Relaxed structures from a DFT study of O on Te's site at the coherent twin boundary on (111) in ZnTe (F-43m)

They can include metastable forms and reference structures, such as a clean host or a free molecule. Learned potentials proposed many of the starting structures, and made any amorphous part.

A guest at one site (OTe119Zn120), relaxed in r2SCAN:
240
Lattice="12.9704 -7.4884 0 0 14.9769 0 0 0 35.3345" pbc="T T T"
Zn 6.485 -3.733 0.007
Zn 10.815 -3.75 0.007
Zn 8.651 -0.002 0.006
Zn 10.799 3.739 0.007
Zn 0.008 7.486 0.007
Zn 4.322 7.496 0.006
Zn 8.636 7.486 0.007
Zn 12.963 7.486 0.006
Zn 2.158 11.244 0.007
Zn 4.322 0.055 0.089
Zn 2.206 3.719 0.089
Zn 6.437 3.719 0.089
Te 0.007 0.006 2.646
Te 8.637 0.006 2.646
Te 4.322 7.48 2.646
Te 6.486 -3.735 2.654
Te 10.813 -3.749 2.654
Te 10.801 3.739 2.654
Te 0.007 7.487 2.654
Te 8.637 7.487 2.654
Te 2.158 11.242 2.654
Te 4.322 0.101 2.77
Te 2.246 3.696 2.77
Te 6.397 3.696 2.771
Zn 8.645 -4.991 3.539
Zn 2.178 -1.241 3.533
Zn 6.465 -1.241 3.533
Zn 10.8 -1.243 3.507
Zn 0.012 2.511 3.533
Zn 8.631 2.511 3.533
Zn 12.969 2.497 3.539
Zn 2.156 6.223 3.533
Zn 6.488 6.223 3.533
Zn 10.814 6.246 3.507
Zn 4.322 9.978 3.507
Zn 4.322 2.497 4.085
Te 8.645 -4.991 6.183
Te 10.793 -1.239 6.151
Te 2.227 -1.116 6.167
Te 6.416 -1.116 6.167
Te 0.145 2.49 6.167
O 4.322 2.497 6.174
Te 8.498 2.49 6.167
Te 12.968 2.498 6.183
Te 2.239 6.118 6.167
Te 6.404 6.118 6.168
Te 10.82 6.249 6.151
Te 4.322 9.97 6.151
Zn 2.609 1.509 6.869
Zn 6.034 1.509 6.869
Zn 4.322 4.475 6.869
Zn 10.879 -6.224 7.036
Zn 4.322 -2.495 7.006
Zn 12.969 -2.495 7.006
Zn 8.596 -2.44 7.036
Zn 10.734 1.264 7.036
Zn 8.645 4.994 7.006
Zn 2.183 8.668 7.036
Zn 6.46 8.668 7.036
Zn 0.047 12.537 7.036
Te 2.237 1.293 9.576
Te 6.406 1.294 9.576
Te 4.322 4.904 9.576
Te 10.828 -6.229 9.689
Te 8.626 -2.482 9.689
Te 12.954 -2.487 9.668
Te 10.786 1.259 9.689
Te 8.66 5.002 9.669
Te 2.161 8.714 9.689
Te 6.482 8.714 9.689
Te 0.018 12.495 9.689
Te 4.322 12.465 9.668
Zn 2.188 -1.204 10.52
Zn 6.455 -1.204 10.52
Zn 0.05 2.5 10.52
Zn 8.594 2.5 10.52
Zn 2.183 6.195 10.52
Zn 6.46 6.195 10.52
Zn 8.645 -4.991 10.561
Zn 10.795 -1.241 10.571
Zn 12.968 2.497 10.561
Zn 10.818 6.248 10.571
Zn 4.322 9.973 10.571
Zn 4.321 2.497 10.654
Te 8.645 -4.991 13.209
Te 2.165 -1.229 13.183
Te 6.479 -1.229 13.183
Te 10.808 -1.247 13.215
Te 0.016 2.492 13.183
Te 8.628 2.492 13.183
Te 12.969 2.497 13.209
Te 2.173 6.229 13.183
Te 6.47 6.229 13.183
Te 10.806 6.241 13.215
Te 4.322 9.986 13.215
Te 4.322 2.497 13.268
Zn 10.82 -3.752 14.081
Zn 6.484 -3.727 14.081
Zn 0.003 0.004 14.092
Zn 4.322 -0.009 14.112
Zn 8.64 0.004 14.092
Zn 10.794 3.737 14.081
Zn 2.151 3.751 14.112
Zn 6.493 3.751 14.112
Zn 0.013 7.482 14.081
Zn 4.322 7.484 14.092
Zn 8.631 7.482 14.081
Zn 2.159 11.25 14.081
Te 6.484 -3.738 16.737
Te 10.811 -3.746 16.737
Te -0.001 0.002 16.743
Te 8.645 0.002 16.743
Te 10.803 3.743 16.737
Te 0.003 7.487 16.737
Te 4.322 7.489 16.743
Te 8.641 7.487 16.737
Te 2.16 11.239 16.737
Te 4.322 -0.003 16.759
Te 2.157 3.748 16.759
Te 6.487 3.748 16.759
Zn 8.648 -2.497 17.628
Zn 12.965 -2.493 17.641
Zn 2.159 1.248 17.64
Zn 6.485 1.248 17.64
Zn 10.81 1.248 17.628
Zn 4.322 4.995 17.64
Zn 8.649 4.996 17.641
Zn 12.966 4.992 17.628
Zn 2.16 8.741 17.628
Zn 6.484 8.741 17.628
Zn 10.804 8.736 17.628
Zn 4.322 12.477 17.641
Te 10.806 -6.239 20.282
Te 8.646 -2.495 20.282
Te 12.967 -2.494 20.292
Te 2.16 1.249 20.291
Te 6.484 1.249 20.291
Te 10.808 1.249 20.282
Te 4.322 4.994 20.291
Te 8.648 4.995 20.292
Te 12.968 4.993 20.282
Te 2.16 8.739 20.282
Te 6.484 8.739 20.282
Te 4.322 12.48 20.292
Zn 8.645 -4.991 21.174
Zn 12.967 -4.992 21.176
Zn 6.485 -1.248 21.176
Zn 10.804 -1.245 21.177
Zn 4.322 2.497 21.178
Zn 8.648 2.497 21.176
Zn 12.969 2.497 21.174
Zn 2.16 6.244 21.176
Zn 6.484 6.244 21.176
Zn 10.81 6.243 21.177
Zn 4.322 9.983 21.177
Zn 2.158 13.729 21.176
Te 8.645 -4.991 23.827
Te 12.968 -4.993 23.829
Te 2.159 -1.246 23.829
Te 6.485 -1.247 23.829
Te 10.806 -1.246 23.829
Te 4.322 2.497 23.83
Te 8.646 2.496 23.829
Te 12.969 2.497 23.827
Te 2.161 6.243 23.829
Te 6.483 6.243 23.829
Te 10.808 6.242 23.829
Te 4.322 9.984 23.829
Zn 12.968 -7.488 24.729
Zn 6.483 -3.743 24.721
Zn 10.807 -3.743 24.721
Zn 4.322 0 24.722
Zn 8.646 0.001 24.729
Zn 12.969 0.001 24.721
Zn 2.159 3.746 24.722
Zn 6.484 3.746 24.722
Zn 10.807 3.745 24.721
Zn 4.322 7.49 24.729
Zn 8.645 7.489 24.721
Zn 2.16 11.234 24.721
Te 6.484 -3.741 27.383
Te 10.809 -3.744 27.383
Te 4.322 0.001 27.384
Te 8.649 -0.001 27.392
Te 2.16 3.745 27.384
Te 6.484 3.745 27.384
Te 10.805 3.744 27.383
Te 0 7.488 27.383
Te 4.322 7.494 27.392
Te 8.643 7.488 27.383
Te 12.965 7.487 27.392
Te 2.16 11.236 27.383
Zn 8.645 -4.991 28.271
Zn 10.814 -1.251 28.283
Zn 2.161 -1.246 28.281
Zn 6.483 -1.246 28.28
Zn 0 2.497 28.28
Zn 4.322 2.497 28.275
Zn 8.644 2.497 28.28
Zn 12.969 2.497 28.271
Zn 2.161 6.24 28.28
Zn 6.483 6.24 28.28
Zn 10.8 6.238 28.283
Zn 4.322 9.994 28.283
Te 8.645 -4.991 30.918
Te 10.823 -1.256 30.935
Te 2.159 -1.244 30.932
Te 6.484 -1.244 30.932
Te 0 2.495 30.932
Te 4.322 2.497 30.925
Te 8.643 2.495 30.932
Te 12.969 2.497 30.918
Te 2.163 6.241 30.932
Te 6.481 6.241 30.932
Te 10.791 6.232 30.935
Te 4.322 10.004 30.935
Zn 4.322 -2.476 31.844
Zn 8.651 -2.496 31.807
Zn 10.81 1.245 31.807
Zn 2.164 1.251 31.82
Zn 6.48 1.251 31.82
Zn 0.015 4.984 31.844
Zn 4.322 4.989 31.82
Zn 8.628 4.984 31.844
Zn 12.963 4.993 31.807
Zn 2.162 8.743 31.807
Zn 6.481 8.742 31.807
Zn 10.804 8.733 31.807
Te 4.322 -2.453 34.504
Te 8.654 -2.497 34.454
Te 10.813 1.243 34.454
Te 2.161 1.25 34.476
Te 6.482 1.25 34.476
Te 0.035 4.972 34.504
Te 4.322 4.992 34.476
Te 8.608 4.972 34.504
Te 12.96 4.991 34.454
Te 2.162 8.746 34.454
Te 6.481 8.747 34.454
Te 10.8 8.731 34.454

A guest at one site (OTe119Zn120), relaxed in r2SCAN:
240
Lattice="12.9704 -7.4884 0 0 14.9769 0 0 0 35.3345" pbc="T T T"
Te 10.805 -3.743 2.633
Te -0.001 -0.001 2.629
Te 4.323 -0.003 2.628
Te 8.647 -0.001 2.63
Te 12.966 0.001 2.633
Te 2.159 3.745 2.628
Te 6.487 3.745 2.628
Te 10.812 3.746 2.633
Te 4.323 7.488 2.63
Te 8.65 7.489 2.633
Te 2.162 11.228 2.633
Te 6.484 11.228 2.633
Zn 8.647 -4.993 3.524
Zn 12.966 -4.993 3.508
Zn 6.486 -1.252 3.509
Zn 10.806 -1.248 3.522
Zn 4.323 2.495 3.497
Zn 8.65 2.496 3.508
Zn 2.159 6.243 3.508
Zn 6.487 6.243 3.508
Zn 10.81 6.241 3.522
Zn 0 9.984 3.524
Zn 4.323 9.982 3.522
Zn 2.16 13.725 3.508
Te 8.647 -4.993 6.175
Te 12.963 -4.989 6.157
Te 6.486 -1.257 6.158
Te 10.804 -1.246 6.172
Te 4.324 2.495 6.155
Te 8.654 2.499 6.157
Te 2.155 6.244 6.157
Te 6.492 6.244 6.157
Te 10.814 6.242 6.172
Te 0 9.984 6.175
Te 4.324 9.978 6.173
Te 2.162 13.72 6.157
Zn 2.15 1.24 7.02
Zn 6.498 1.24 7.02
Zn 4.324 5.006 7.02
Zn 10.81 -6.239 7.07
Zn 8.645 -2.498 7.07
Zn 12.968 -2.496 7.053
Zn 10.808 1.25 7.07
Zn 8.65 4.993 7.053
Zn 2.16 8.734 7.07
Zn 6.487 8.734 7.07
Zn 0.003 12.479 7.07
Zn 4.324 12.477 7.054
Te 10.818 -6.232 9.728
Te 8.636 -2.494 9.728
Te 12.965 -2.493 9.708
Te 2.118 1.221 9.694
Te 6.531 1.222 9.694
Te 10.801 1.256 9.728
Te 4.324 5.043 9.694
Te 8.654 4.995 9.708
Te 2.159 8.724 9.728
Te 6.489 8.724 9.728
Te 0.013 12.483 9.728
Te 4.324 12.473 9.708
Zn 4.324 2.495 10.055
Zn 8.648 -4.993 10.623
Zn 12.959 -4.967 10.648
Zn 6.47 -1.273 10.648
Zn 10.804 -1.246 10.608
Zn 8.66 2.522 10.648
Zn 2.134 6.237 10.648
Zn 6.515 6.237 10.648
Zn 10.815 6.243 10.608
Zn 0.001 9.984 10.623
Zn 4.324 9.977 10.608
Zn 2.179 13.704 10.648
Te 10.825 -1.257 13.244
Te 10.795 6.231 13.244
Te 4.325 10.002 13.244
Te 8.649 -4.993 13.26
Te 2.263 -1.104 13.268
Te 6.387 -1.104 13.268
Te 0.176 2.51 13.267
Te 8.474 2.51 13.268
Te 2.239 6.082 13.268
Te 6.411 6.082 13.267
Te 0.001 9.984 13.26
O 4.325 2.496 13.734
Zn 10.895 -3.775 14.105
Zn 6.47 -3.656 14.105
Zn 0.005 0.002 14.091
Zn 8.644 0.002 14.091
Zn 4.325 0.577 14.093
Zn 2.664 3.455 14.093
Zn 5.986 3.455 14.093
Zn 10.725 3.714 14.105
Zn 0.07 7.43 14.105
Zn 8.58 7.43 14.105
Zn 4.325 7.483 14.091
Zn 2.18 11.321 14.105
Te 4.325 0.049 16.733
Te 2.206 3.719 16.733
Te 6.444 3.72 16.733
Te 10.822 -3.753 16.752
Te 6.489 -3.73 16.752
Te 0.008 0.004 16.753
Te 8.641 0.004 16.753
Te 10.799 3.735 16.752
Te 0.015 7.483 16.752
Te 4.325 7.48 16.752
Te 8.635 7.483 16.752
Te 2.161 11.247 16.752
Zn 4.325 -2.462 17.599
Zn 8.659 -2.489 17.629
Zn 10.809 1.235 17.629
Zn 0.031 4.975 17.599
Zn 8.619 4.975 17.599
Zn 12.961 5 17.629
Zn 2.175 8.742 17.629
Zn 6.475 8.741 17.629
Zn 10.811 8.724 17.629
Zn 2.173 1.254 17.67
Zn 6.477 1.254 17.67
Zn 4.325 4.981 17.67
Te 4.324 -2.483 20.26
Te 8.653 -2.497 20.28
Te 2.16 1.246 20.308
Te 6.489 1.246 20.308
Te 10.813 1.245 20.28
Te 0.013 4.986 20.26
Te 4.324 4.996 20.308
Te 8.636 4.986 20.26
Te 12.966 4.991 20.28
Te 2.164 8.742 20.28
Te 6.485 8.742 20.28
Te 10.806 8.733 20.28
Zn 8.648 -4.992 21.164
Zn 12.965 -4.99 21.167
Zn 6.488 -1.254 21.167
Zn 10.821 -1.255 21.154
Zn 4.324 2.496 21.178
Zn 8.654 2.498 21.167
Zn 2.158 6.245 21.167
Zn 6.491 6.245 21.167
Zn 10.798 6.234 21.154
Zn 0.001 9.985 21.164
Zn 4.324 9.998 21.154
Zn 2.161 13.723 21.167
Te 8.647 -4.992 23.814
Te 12.967 -4.99 23.816
Te 6.486 -1.252 23.817
Te 10.812 -1.25 23.807
Te 4.324 2.496 23.826
Te 8.65 2.498 23.817
Te 2.159 6.242 23.816
Te 6.489 6.242 23.817
Te 10.805 6.239 23.807
Te 0 9.985 23.814
Te 4.324 9.989 23.807
Te 2.162 13.725 23.817
Zn 10.807 -3.743 24.704
Zn 4.324 -0.002 24.705
Zn 8.65 -0.001 24.697
Zn 12.968 0.001 24.704
Zn 2.16 3.746 24.705
Zn 6.488 3.746 24.705
Zn 10.811 3.746 24.704
Zn 4.324 7.492 24.697
Zn 8.649 7.49 24.704
Zn 12.968 7.487 24.697
Zn 2.162 11.23 24.704
Zn 6.485 11.23 24.704
Te 6.485 -3.745 27.364
Te 10.807 -3.743 27.364
Te -0.001 0 27.359
Te 4.323 -0.001 27.364
Te 8.647 0 27.359
Te 12.969 0.001 27.364
Te 2.16 3.745 27.364
Te 6.486 3.745 27.365
Te 10.809 3.745 27.364
Te 4.323 7.489 27.359
Te 8.648 7.489 27.364
Te 2.162 11.232 27.364
Zn 12.969 -4.993 28.249
Zn 2.16 -1.248 28.249
Zn 6.486 -1.248 28.249
Zn 4.323 2.496 28.249
Zn 8.648 2.496 28.249
Zn 2.162 6.242 28.249
Zn 6.485 6.242 28.249
Zn 8.647 -4.992 28.251
Zn 10.807 -1.247 28.251
Zn 10.81 6.241 28.251
Zn 0 9.985 28.251
Zn 4.323 9.983 28.251
Te 8.646 -4.992 30.899
Te 2.161 -1.248 30.898
Te 6.485 -1.248 30.898
Te 10.807 -1.248 30.9
Te -0.001 2.496 30.898
Te 4.323 2.496 30.898
Te 8.647 2.496 30.898
Te 2.161 6.241 30.898
Te 6.485 6.24 30.898
Te 10.809 6.241 30.9
Te -0.001 9.984 30.899
Te 4.323 9.984 30.9
Zn 10.808 -6.24 31.782
Zn 4.323 -2.497 31.781
Zn 8.646 -2.496 31.782
Zn 2.161 1.248 31.78
Zn 6.485 1.248 31.78
Zn 10.808 1.248 31.782
Zn -0.001 4.992 31.781
Zn 4.323 4.992 31.78
Zn 8.647 4.992 31.781
Zn 2.161 8.736 31.782
Zn 6.485 8.736 31.782
Zn 0 12.48 31.782
Te 10.808 -6.24 34.432
Te 8.645 -2.497 34.432
Te 12.968 -2.496 34.432
Te 2.161 1.247 34.43
Te 6.485 1.247 34.431
Te 10.807 1.249 34.432
Te 4.323 4.992 34.431
Te 8.648 4.992 34.432
Te 2.16 8.735 34.432
Te 6.485 8.735 34.432
Te 0.001 12.48 34.432
Te 4.323 12.479 34.432
Zn 10.806 -3.744 35.317
Zn -0.001 -0.001 35.314
Zn 4.323 -0.001 35.312
Zn 8.646 -0.001 35.314
Zn 12.968 0 35.317
Zn 2.16 3.744 35.312
Zn 6.485 3.744 35.312
Zn 10.809 3.745 35.317
Zn 4.323 7.488 35.314
Zn 8.648 7.489 35.317
Zn 2.161 11.23 35.317
Zn 6.484 11.23 35.317

A guest at one site (OTe119Zn120), relaxed in r2SCAN:
240
Lattice="12.9704 -7.4884 0 0 14.9769 0 0 0 35.3345" pbc="T T T"
Zn 10.82 -3.752 0.002
Zn 0.007 -0.003 -0.001
Zn 4.33 -0.004 -0.002
Zn 2.168 3.741 -0.001
Zn 6.491 3.741 -0.002
Zn 0.012 7.483 0.002
Zn 4.33 7.484 -0.001
Zn 8.649 7.481 0.002
Zn 2.169 11.235 0.002
Te 6.5 -3.747 2.645
Te 0.012 -0.008 2.65
Te 4.337 -0.007 2.649
Te 8.662 -0.008 2.643
Te 6.498 3.736 2.649
Te 10.819 3.733 2.645
Te 4.336 7.482 2.65
Te 10.831 -3.76 2.653
Te 2.175 3.737 2.651
Te 0.025 7.477 2.653
Te 8.649 7.473 2.653
Te 2.176 11.238 2.653
Zn 6.501 -1.251 3.538
Zn 10.826 -1.258 3.522
Zn 4.337 2.489 3.531
Zn 8.658 2.484 3.538
Zn 10.819 6.23 3.529
Zn 0.017 9.978 3.525
Zn 4.338 9.981 3.529
Zn 8.661 9.973 3.525
Zn 2.175 -1.242 3.554
Zn 0.025 2.48 3.555
Zn 2.188 6.227 3.554
Zn 6.486 6.226 3.554
Te 6.504 -1.251 6.187
Te 10.83 -1.261 6.167
Te 2.184 -1.23 6.209
Te 0.046 2.471 6.21
Te 4.349 2.482 6.184
Te 8.659 2.481 6.187
Te 2.206 6.213 6.21
Te 6.48 6.212 6.209
Te 10.824 6.227 6.175
Te 0.025 9.978 6.172
Te 4.343 9.978 6.175
Te 8.665 9.967 6.172
Zn 10.832 -6.252 7.06
Zn 4.341 -2.505 7.073
Zn 8.668 -2.511 7.052
Zn 6.493 1.244 7.101
Zn 10.832 1.238 7.052
Zn 0.02 4.981 7.055
Zn 8.663 4.982 7.072
Zn 2.184 8.723 7.06
Zn 6.501 8.719 7.062
Zn 0.023 12.476 7.062
Zn 2.225 1.259 7.167
Zn 4.346 4.932 7.167
Te 10.841 -6.256 9.717
Te 4.34 -2.493 9.724
Te 8.676 -2.522 9.707
Te 10.845 1.235 9.707
Te 0.015 4.983 9.712
Te 8.652 4.977 9.724
Te 2.191 8.717 9.717
Te 6.5 8.716 9.718
Te 0.026 12.478 9.718
Te 6.494 1.243 9.763
Te 2.295 1.295 9.852
Te 4.349 4.853 9.852
Zn 6.531 -1.261 10.591
Zn 10.823 -1.256 10.595
Zn 2.167 -1.231 10.614
Zn 0.05 2.481 10.559
Zn 8.68 2.463 10.591
Zn 2.2 6.205 10.559
Zn 6.472 6.227 10.614
Zn 10.817 6.218 10.589
Zn 0.029 9.977 10.596
Zn 4.347 9.988 10.589
Zn 8.667 9.963 10.596
Zn 4.481 2.405 11.136
O 4.743 2.254 13.062
Te 12.917 -5.02 13.222
Te 10.819 -1.254 13.24
Te 6.473 -1.198 13.224
Te 2.272 -1.104 13.247
Te 8.597 2.482 13.224
Te 6.416 6.072 13.247
Te 10.797 6.247 13.236
Te 2.159 6.301 13.222
Te 4.312 9.991 13.236
Te 8.591 9.95 13.24
Te 0.001 10.05 13.24
Zn 4.464 0.495 13.85
Zn 6.126 3.375 13.85
Zn 10.742 -3.758 14.118
Zn 6.452 -3.7 14.107
Zn 8.654 -0.004 14.094
Zn 12.949 0.064 14.119
Zn 10.753 3.751 14.107
Zn 8.572 7.413 14.102
Zn 4.371 7.489 14.122
Zn 2.19 11.335 14.102
Zn 0.023 14.935 14.122
Zn 1.708 4.006 14.291
Te 4.315 0.099 16.587
Te 6.395 3.702 16.587
Te 8.603 7.488 16.748
Te 2.14 11.271 16.748
Te 6.46 -3.713 16.752
Te 10.776 -3.738 16.764
Te 8.617 0.017 16.753
Te 12.949 0.025 16.765
Te 2.139 3.758 16.812
Te 10.769 3.75 16.752
Te 4.304 7.509 16.762
Te 12.942 7.495 16.763
Zn 8.619 -2.468 17.643
Zn 4.302 -2.399 17.551
Zn 2.162 1.215 17.62
Zn 6.437 1.276 17.627
Zn 10.77 1.258 17.643
Zn 4.352 5.008 17.62
Zn 8.551 4.962 17.551
Zn 12.932 4.998 17.64
Zn 10.77 8.734 17.636
Zn 2.144 8.771 17.636
Zn 6.461 8.766 17.64
Zn 12.919 -2.467 17.662
Te 4.301 -2.451 20.225
Te 8.597 4.989 20.225
Te 8.624 -2.483 20.291
Te 12.945 -2.482 20.299
Te 2.146 1.259 20.269
Te 6.462 1.262 20.271
Te 10.785 1.261 20.291
Te 4.307 5 20.269
Te 12.943 5.001 20.286
Te 10.781 8.741 20.282
Te 2.144 8.758 20.282
Te 6.464 8.756 20.286
Zn 10.76 6.234 21.141
Zn 4.305 10.03 21.142
Zn 8.626 -4.978 21.173
Zn 12.949 -4.99 21.159
Zn 2.142 -1.237 21.16
Zn 6.457 -1.232 21.161
Zn 10.78 -1.232 21.18
Zn 4.306 2.506 21.165
Zn 8.618 2.512 21.161
Zn 12.948 2.507 21.173
Zn 2.149 6.257 21.159
Zn 6.465 6.252 21.16
Te 8.631 -4.984 23.82
Te 12.955 -4.986 23.81
Te 2.146 -1.239 23.809
Te 6.466 -1.237 23.811
Te 10.792 -1.239 23.826
Te 4.307 2.506 23.813
Te 8.628 2.507 23.811
Te 12.955 2.505 23.82
Te 6.469 6.25 23.809
Te 10.783 6.242 23.798
Te 2.149 6.25 23.81
Te 4.309 10.006 23.798
Zn 6.469 -3.732 24.707
Zn 10.795 -3.738 24.709
Zn 4.306 0.009 24.707
Zn 8.627 0.011 24.706
Zn 12.958 0.008 24.709
Zn 2.146 3.753 24.706
Zn 6.468 3.754 24.707
Zn 10.79 3.752 24.707
Zn 4.31 7.506 24.695
Zn 8.631 7.495 24.706
Zn 12.948 7.491 24.695
Zn 2.148 11.243 24.706
Te 6.476 -3.738 27.366
Te 10.801 -3.74 27.368
Te 4.314 0.005 27.366
Te 8.637 0.006 27.366
Te 12.963 0.005 27.368
Te 2.152 3.75 27.365
Te 6.476 3.75 27.366
Te 10.799 3.749 27.366
Te 4.315 7.497 27.358
Te 8.638 7.492 27.365
Te 12.959 7.491 27.358
Te 2.154 11.238 27.365
Zn 8.639 -4.988 28.258
Zn 12.962 -4.991 28.257
Zn 2.151 -1.243 28.256
Zn 6.476 -1.243 28.259
Zn 10.8 -1.243 28.258
Zn 4.314 2.501 28.257
Zn 8.638 2.501 28.259
Zn 12.963 2.502 28.258
Zn 2.157 6.247 28.257
Zn 6.475 6.247 28.256
Zn 10.8 6.245 28.258
Zn 4.316 9.99 28.258
Te 8.645 -4.992 30.906
Te 12.968 -4.993 30.906
Te 2.159 -1.247 30.905
Te 6.485 -1.248 30.907
Te 10.808 -1.248 30.906
Te 4.322 2.497 30.906
Te 8.646 2.496 30.907
Te 2.161 6.242 30.906
Te 6.482 6.242 30.905
Te 10.807 6.241 30.906
Te -0.001 9.986 30.906
Te 4.322 9.985 30.906
Zn 4.322 -2.495 31.792
Zn 8.648 -2.497 31.795
Zn 2.161 1.248 31.795
Zn 6.484 1.249 31.794
Zn 10.81 1.248 31.795
Zn 0 4.992 31.792
Zn 4.323 4.993 31.795
Zn 8.645 4.993 31.792
Zn 2.161 8.738 31.796
Zn 6.484 8.737 31.795
Zn 10.807 8.736 31.796
Zn -0.001 12.481 31.795
Te 4.33 -2.498 34.442
Te 8.657 -2.502 34.446
Te 2.167 1.245 34.445
Te 6.491 1.245 34.444
Te 10.818 1.242 34.446
Te 0.007 4.988 34.443
Te 4.329 4.989 34.445
Te 8.652 4.988 34.442
Te 2.169 8.737 34.447
Te 6.49 8.734 34.445
Te 10.812 8.73 34.447
Te 0.005 12.478 34.445
Zn 6.493 -3.746 35.331
Zn 8.654 -0.004 35.329
Zn 10.814 3.739 35.331
